Relaxed structures from a DFT study of a Si dangling bond (backed by three Si, a centre of the Pb family) near the interface of nitrided SiO2 on Si(001)

They can include metastable forms and reference structures, such as a clean host or a free molecule. Learned potentials proposed many of the starting structures, and made any amorphous part.

A periodic cell (H9N18O158Si338, charge +1), relaxed in HSE06:
523
Lattice="12.1738 12.1738 0 -12.1738 12.1738 0 0.1774 0.0424 29.7856" pbc="T T T"
O 0.737 5.75 0.162
O -7.297 9.832 0.188
O 4.875 9.832 0.192
O 0.738 17.925 0.163
Si -1.474 11.729 0.342
Si 10.701 11.729 0.346
O -4.96 14.761 0.336
O 7.216 14.765 0.342
Si -10.562 12.468 0.376
Si 1.612 12.467 0.379
Si 4.021 5.375 0.577
Si -1.408 7.879 0.616
Si -5.805 10.362 0.625
Si 6.368 10.36 0.628
Si -3.414 15.219 0.575
Si 8.765 15.219 0.577
Si 4.022 17.548 0.579
Si -1.407 20.054 0.621
O 1.287 3.398 0.668
Si -3.679 6.988 0.749
Si -8.748 9.271 0.729
Si 3.424 9.271 0.733
Si -6.396 14.084 0.676
Si 5.782 14.086 0.685
O 1.285 15.572 0.671
Si -3.678 19.162 0.754
Si 0.071 6.336 1.579
Si 0.071 18.509 1.58
Si 1.41 2.2 1.772
Si -1.232 9.879 1.82
Si -2.381 13.432 1.751
Si 9.794 13.432 1.753
Si 1.408 14.374 1.774
Si -1.23 22.054 1.824
Si -3.56 4.959 1.908
Si 3.754 7.286 1.894
Si -4.822 8.64 1.916
Si 7.351 8.639 1.92
Si -7.319 15.833 1.919
Si 4.855 15.834 1.924
Si -3.562 17.131 1.909
Si 3.755 19.461 1.894
Si -9.752 10.932 1.967
Si 2.42 10.932 1.97
Si -6.072 12.207 2.015
Si 6.103 12.206 2.018
Si -0.532 1.839 3.12
Si -1.613 5.441 3.107
Si 1.837 6.755 3.141
Si -0.534 14.012 3.121
Si -1.614 17.613 3.107
Si 1.838 18.93 3.14
Si -4.148 12.788 3.228
Si 8.027 12.788 3.23
Si -5.438 16.493 3.214
Si 6.739 16.494 3.214
Si -6.614 7.916 3.255
Si 5.557 7.914 3.257
Si -3.007 9.285 3.255
Si 9.167 9.285 3.257
Si 0.597 10.302 3.254
Si -7.936 11.639 3.308
Si 4.237 11.638 3.309
Si -9.092 15.14 3.267
Si 3.08 15.14 3.269
Si 0.6 22.476 3.254
Si 0.039 0.022 4.54
Si -1.115 3.649 4.537
Si 2.433 4.883 4.497
Si -2.316 7.329 4.454
Si 0.037 12.196 4.543
Si -4.795 14.646 4.544
Si 7.38 14.646 4.546
Si -1.117 15.822 4.537
Si 2.431 17.057 4.497
Si -2.317 19.502 4.455
Si -6.023 6.105 4.612
Si 1.251 8.507 4.598
Si -7.274 9.759 4.577
Si 4.897 9.757 4.577
Si -6.026 18.277 4.613
Si 1.252 20.681 4.597
Si -3.595 11.027 4.67
Si 8.578 11.026 4.672
Si -8.47 13.416 4.7
Si 3.702 13.415 4.702
Si -2.965 3.08 5.9
Si 0.666 4.278 5.923
Si 4.271 5.487 5.893
Si -4.144 6.723 5.876
Si -0.573 7.919 5.928
Si -9.084 9.133 5.934
Si 3.088 9.133 5.936
Si -5.449 10.381 5.949
Si 6.721 10.378 5.947
Si -2.967 15.253 5.899
Si 0.664 16.451 5.922
Si 4.271 17.662 5.888
Si -4.146 18.896 5.876
Si -0.573 20.093 5.927
Si -1.744 11.611 5.97
Si 10.432 11.611 5.967
Si -10.335 12.793 5.962
Si 1.838 12.792 5.966
Si -6.597 14.033 5.959
Si 5.575 14.032 5.958
Si 1.267 2.469 7.298
Si -3.57 4.91 7.269
Si 0.049 6.103 7.283
Si 3.693 7.302 7.285
Si -4.796 8.534 7.259
Si 7.373 8.533 7.259
Si -1.153 9.752 7.294
Si -9.697 10.957 7.29
Si 2.475 10.954 7.295
Si -6.028 12.2 7.317
Si 6.141 12.195 7.313
Si -2.368 13.443 7.292
Si 9.809 13.441 7.291
Si 1.262 14.644 7.3
Si -7.255 15.863 7.285
Si 4.917 15.865 7.281
Si -3.573 17.082 7.267
Si 0.048 18.276 7.282
Si 3.696 19.476 7.281
Si -1.153 21.926 7.291
Si -6.633 7.915 8.619
Si 5.539 7.915 8.624
Si -2.989 9.15 8.64
Si 9.182 9.151 8.635
Si -7.87 11.58 8.644
Si 4.304 11.578 8.648
Si -4.184 12.808 8.648
Si 7.986 12.804 8.637
Si 3.095 15.244 8.648
Si -5.42 16.49 8.629
Si 6.753 16.489 8.623
Si -1.765 17.688 8.648
Si 1.874 18.88 8.648
Si -0.551 1.873 8.658
Si 3.096 3.069 8.653
Si -1.762 5.517 8.651
Si 1.872 6.708 8.654
Si 0.671 10.336 8.663
Si -0.555 14.042 8.66
Si 0.673 22.513 8.657
Si -1.138 3.707 10.005
Si 2.509 4.902 10.026
Si -6.018 6.125 10.021
Si 6.15 6.123 10.026
Si -2.381 7.336 10.021
Si 1.264 8.514 10.039
Si -7.265 9.737 9.983
Si 4.905 9.732 9.993
Si -3.593 10.971 9.998
Si 8.577 10.969 9.994
Si -12.103 12.19 9.974
Si 0.063 12.187 9.979
Si -8.483 13.405 9.992
Si 3.684 13.407 9.988
Si 7.37 14.644 9.959
Si -4.801 14.651 9.972
Si -1.144 15.88 10.005
Si 2.51 17.078 10.025
Si -2.389 19.508 10.013
Si 1.268 20.69 10.028
Si -2.979 3.101 11.313
Si -5.438 10.348 11.328
Si 6.737 10.351 11.335
Si -1.747 11.569 11.332
Si 10.424 11.583 11.317
Si -6.64 14.029 11.3
Si 5.531 14.03 11.289
Si -2.971 15.279 11.334
Si 0.686 4.29 11.381
Si 4.327 5.542 11.407
Si -4.196 6.722 11.396
Si -0.57 7.934 11.407
Si 3.088 9.128 11.394
Si -10.3 12.78 11.364
Si 1.872 12.777 11.36
Si 0.685 16.454 11.374
Si 4.331 17.712 11.401
Si -4.199 18.899 11.398
Si -0.572 20.108 11.384
Si 3.093 21.301 11.382
Si -6.087 12.184 12.63
Si 6.076 12.189 12.627
Si -2.333 13.433 12.615
Si 9.84 13.441 12.607
Si 1.319 2.447 12.709
Si -3.579 4.875 12.739
Si -4.824 8.558 12.737
Si 7.338 8.551 12.749
Si -9.735 10.937 12.741
Si 2.425 10.942 12.745
Si 1.313 14.615 12.708
Si -7.186 15.849 12.678
Si 4.994 15.849 12.673
Si 0.045 18.277 12.736
Si -1.17 21.955 12.729
Si 0.048 6.096 12.755
Si 3.71 7.358 12.826
Si -1.169 9.781 12.758
Si -3.587 17.064 12.759
Si 3.729 19.54 12.816
Si -4.209 12.834 13.847
Si 7.955 12.855 13.829
Si -0.526 1.823 14.021
Si -7.895 11.557 14.036
Si 4.269 11.562 14.034
Si -0.526 13.991 14.03
Si -8.98 15.226 14.021
Si 3.195 15.221 14.002
Si -1.754 5.421 14.122
Si 1.829 6.737 14.146
Si -3.006 9.183 14.092
Si 9.166 9.242 14.073
Si -5.402 16.422 14.114
Si 6.781 16.425 14.103
Si -1.732 17.608 14.128
Si 1.839 18.884 14.11
Si -6.591 7.979 14.189
Si 5.565 7.982 14.196
Si 0.616 10.36 14.192
Si 0.598 22.546 14.162
Si -3.634 11.133 15.295
Si 8.515 11.163 15.287
Si 2.533 17.006 15.348
Si 2.529 4.843 15.363
Si -2.381 7.295 15.373
Si -8.413 13.394 15.383
Si 3.756 13.403 15.379
Si -4.761 14.528 15.353
Si 7.416 14.535 15.351
Si -2.393 19.526 15.387
Si -1.123 3.565 15.478
Si -7.192 9.882 15.539
Si 4.955 9.884 15.543
Si 0.018 12.235 15.524
Si 12.188 12.233 15.503
Si -1.132 15.739 15.481
Si -6.005 18.224 15.487
Si 6.18 18.224 15.481
Si 1.181 8.529 15.597
Si 1.221 20.71 15.566
Si -6.41 13.443 16.615
Si 5.761 13.455 16.608
Si 0.886 3.858 16.701
Si 4.173 5.83 16.72
Si -4.238 6.976 16.723
Si -5.536 11.217 16.685
Si 6.612 11.221 16.678
Si -2.053 12.179 16.685
Si 10.121 12.167 16.666
Si -10.314 13.08 16.729
Si 1.864 13.103 16.741
Si -2.809 14.58 16.666
Si 9.376 14.58 16.659
Si 0.881 16.045 16.685
Si 4.185 17.989 16.696
Si -4.251 19.153 16.732
Si 3.186 8.898 16.806
Si -0.658 20.008 16.836
Si 3.22 21.063 16.798
Si -0.797 8.086 16.88
H -1.38 9.457 16.927
O 3.716 7.368 17.012
O -4.93 8.484 17.014
O 7.225 8.481 17.017
O 3.708 19.523 16.992
O 1.387 2.39 17.265
O 1.391 14.595 17.277
O 0.705 17.104 17.922
O 0.725 4.872 17.96
O -9.894 12.116 17.992
O 2.324 12.16 18.003
H -6.585 14.003 17.981
H 5.592 14.01 17.976
O -3.146 15.386 18.098
O 9.035 15.383 18.089
O 4.235 5.178 18.214
N -2.202 11.35 18.233
N 9.966 11.252 18.181
O 4.24 17.334 18.19
N -4.975 10.797 18.344
N 7.184 10.801 18.334
O 0.396 22.561 18.346
N -9.168 9.466 18.436
N 3.014 9.498 18.446
O 0.423 10.473 18.384
Si -5.133 9.095 18.517
Si 7.029 9.101 18.518
Si -10.24 10.756 18.802
Si 1.959 10.806 18.822
Si -3.761 6.674 19.017
O -6.612 8.745 19.024
Si -3.764 18.864 19.022
O 5.566 8.743 19.05
Si 8.491 11.641 19.058
Si -3.691 11.667 19.084
Si -0.984 7.467 19.232
Si -0.973 10.576 19.201
O 8.26 13.249 19.243
Si -0.979 22.732 19.191
O -3.977 13.268 19.267
Si -0.984 19.629 19.288
O -4.056 8.26 19.413
O 8.133 8.281 19.401
Si 0.842 5.223 19.531
O -5.005 5.797 19.535
Si -3.792 14.867 19.496
Si 8.404 14.856 19.489
Si 0.845 17.39 19.51
Si -8.103 8.725 19.609
Si 4.065 8.745 19.619
O -5.009 18.004 19.55
Si 3.811 5.597 19.729
N -2.218 6.204 19.664
O 0.429 6.79 19.702
Si 3.823 17.747 19.706
N -2.216 18.381 19.666
O 0.437 18.961 19.715
O 3.711 7.197 19.94
O 6.921 15.423 19.873
O -5.264 15.46 19.876
O 3.725 19.348 19.928
N -1.212 9.017 20.042
O 2.346 17.141 20.031
N -1.212 21.181 20.048
O 2.344 4.985 20.068
O -0.29 16.507 20.246
O -0.287 4.346 20.286
O 11.34 11.708 20.336
O -10.235 10.995 20.398
O 1.978 11.05 20.415
O -0.828 11.699 20.38
Si -5.625 16.898 20.546
Si 6.556 16.867 20.532
O 8.785 11.135 20.573
O -3.406 11.159 20.598
O 4.955 17.064 20.641
Si -1.803 4.797 20.695
O 4.953 4.928 20.665
Si -1.8 16.951 20.692
N -2.776 3.3 20.781
N -2.783 15.471 20.786
O -8.151 9.604 20.97
O 4.032 9.618 20.985
Si -2.08 11.677 21.41
Si 10.098 11.684 21.385
Si -9.281 10.561 21.635
Si 2.911 10.584 21.651
Si -1.443 9.02 21.782
Si -1.447 21.198 21.795
O 7.319 17.133 21.936
O -4.845 17.157 21.943
O 9.832 13.079 22.041
O -2.333 13.078 22.068
O -1.685 5.327 22.24
O -2.748 8.195 22.245
O -1.657 17.499 22.225
O -8.723 11.924 22.292
O 3.478 11.94 22.312
Si -2.873 14.566 22.303
Si 9.311 14.574 22.296
O -2.761 20.389 22.25
O -1.695 10.501 22.416
O 10.504 10.518 22.396
O -0.138 8.484 22.576
O -0.149 20.65 22.585
O 2.147 9.723 22.767
O 2.143 21.871 22.758
O -4.337 14.383 23.012
O 7.855 14.394 23.021
O -6.355 12.672 23.064
O 5.841 12.684 23.083
O -1.786 2.996 23.323
O -1.811 15.183 23.334
Si -5.137 5.631 23.38
Si -5.137 17.816 23.39
Si -1.19 4.478 23.534
O 5.441 5.543 23.465
O -4.734 7.192 23.52
Si -1.188 16.653 23.535
O 5.439 17.707 23.461
O -4.735 19.378 23.539
O 0.416 4.441 23.625
Si 0.928 9.12 23.617
Si -7.888 12.475 23.552
Si 4.309 12.487 23.57
O 0.416 16.597 23.63
Si 0.928 21.282 23.622
Si -3.438 8.156 23.72
Si -3.444 20.346 23.732
O 2.89 5.256 24.009
Si -5.208 13.382 23.967
Si 6.984 13.402 23.983
O 2.889 17.424 24.013
O -8.346 13.921 24.154
O 3.847 13.933 24.168
O -3.8 9.63 24.315
O 8.371 9.651 24.315
O -4.398 4.766 24.533
O -4.399 16.945 24.538
Si 4.368 5.431 24.636
O 1.394 7.926 24.596
O 0.346 10.287 24.557
O -4.283 12.224 24.555
O 7.912 12.247 24.575
Si 4.369 17.606 24.636
O 1.388 20.086 24.599
O 0.356 22.456 24.558
Si 1.57 4.654 24.723
H -2.517 7.521 24.656
O -8.023 11.377 24.734
Si 1.572 16.816 24.729
H -2.511 19.717 24.659
O 4.172 11.389 24.751
O -1.825 5.019 24.91
O -1.827 17.214 24.901
O -1.912 11.437 25.088
O 10.275 11.431 25.084
Si -3.465 10.982 25.159
Si 8.718 10.995 25.167
O -6.009 14.117 25.208
O 6.182 14.138 25.223
Si -7.562 14.621 25.422
Si 4.626 14.633 25.438
O 4.529 6.776 25.515
O -7.517 16.241 25.46
O 4.659 16.254 25.476
O 4.527 18.959 25.503
O 1.885 3.312 25.557
Si -3.221 4.63 25.643
O 1.891 15.478 25.563
Si -3.215 16.813 25.643
Si -0.537 10.912 25.741
Si -0.526 23.083 25.743
O 1.101 5.668 25.865
O -6.826 9.387 25.908
O 5.35 9.384 25.916
O 1.094 17.83 25.867
Si 0.878 7.236 25.965
Si 0.875 19.398 25.971
Si -7.828 10.651 26.148
O -0.692 7.422 26.246
Si 4.356 10.653 26.16
O -3.122 15.324 26.267
O 9.039 15.315 26.271
O -0.694 19.589 26.254
Si -6.922 7.86 26.475
Si 5.251 7.856 26.483
O -11.848 12.044 26.502
O 0.318 12.046 26.5
O -9.204 10.003 26.721
O 2.976 10.01 26.729
O -3.828 10.775 26.719
O 8.359 10.777 26.724
O -3.489 5.648 26.845
O -5.452 7.362 26.838
O 6.722 7.361 26.845
O -3.483 17.828 26.846
O -0.933 9.863 26.895
N -8.402 14.228 26.898
N 3.783 14.23 26.909
O -0.923 22.033 26.895
Si 2.285 2.936 27.081
Si 2.293 15.106 27.088
O 1.671 7.806 27.235
O -7.345 11.755 27.248
O 1.673 19.969 27.237
O -2.973 8.184 27.262
Si -1.378 8.392 27.333
O 4.84 11.754 27.263
O -2.973 20.363 27.265
Si -1.377 20.566 27.337
Si -4.039 7 27.503
O -1.373 13.689 27.496
O 10.792 13.675 27.49
Si -4.037 19.177 27.508
Si 9.388 14.446 27.602
Si -2.781 14.451 27.599
O 1.15 2.013 27.718
Si 2.853 8.745 27.741
O 1.161 14.178 27.724
Si 2.854 20.914 27.738
Si 0.059 0.846 27.768
O 4.267 7.943 27.768
Si 0.061 13.02 27.769
H -4.904 13.526 27.79
H 7.265 13.524 27.825
O 4.27 20.117 27.762
N -3.94 13.231 27.862
N 8.23 13.227 27.876
O 2.328 4.231 28.076
Si -3.732 11.558 28.133
Si 8.444 11.555 28.142
Si -7.972 13.031 28.052
Si 4.21 13.031 28.061
O 2.329 16.404 28.08
O -0.853 8.097 28.817
O -0.853 20.271 28.821
O -2.645 3.312 28.853
O -2.309 11.344 28.904
O 9.866 11.338 28.912
O -2.65 15.491 28.853
O -9.23 12.611 28.984
O 2.951 12.612 28.994
O -6.834 13.657 29.017
O 5.348 13.659 29.026
O -4.221 6.773 29.077
O -4.867 10.864 29.052
O 7.308 10.855 29.055
O -4.217 18.949 29.081
H 5.103 5.622 29.202
H 5.103 17.79 29.203
O 2.568 21.359 29.249
O 2.566 9.188 29.253
N 0.209 0.119 29.355
N 0.211 12.291 29.355
Si 2.081 4.687 29.629
Si 2.082 16.86 29.633
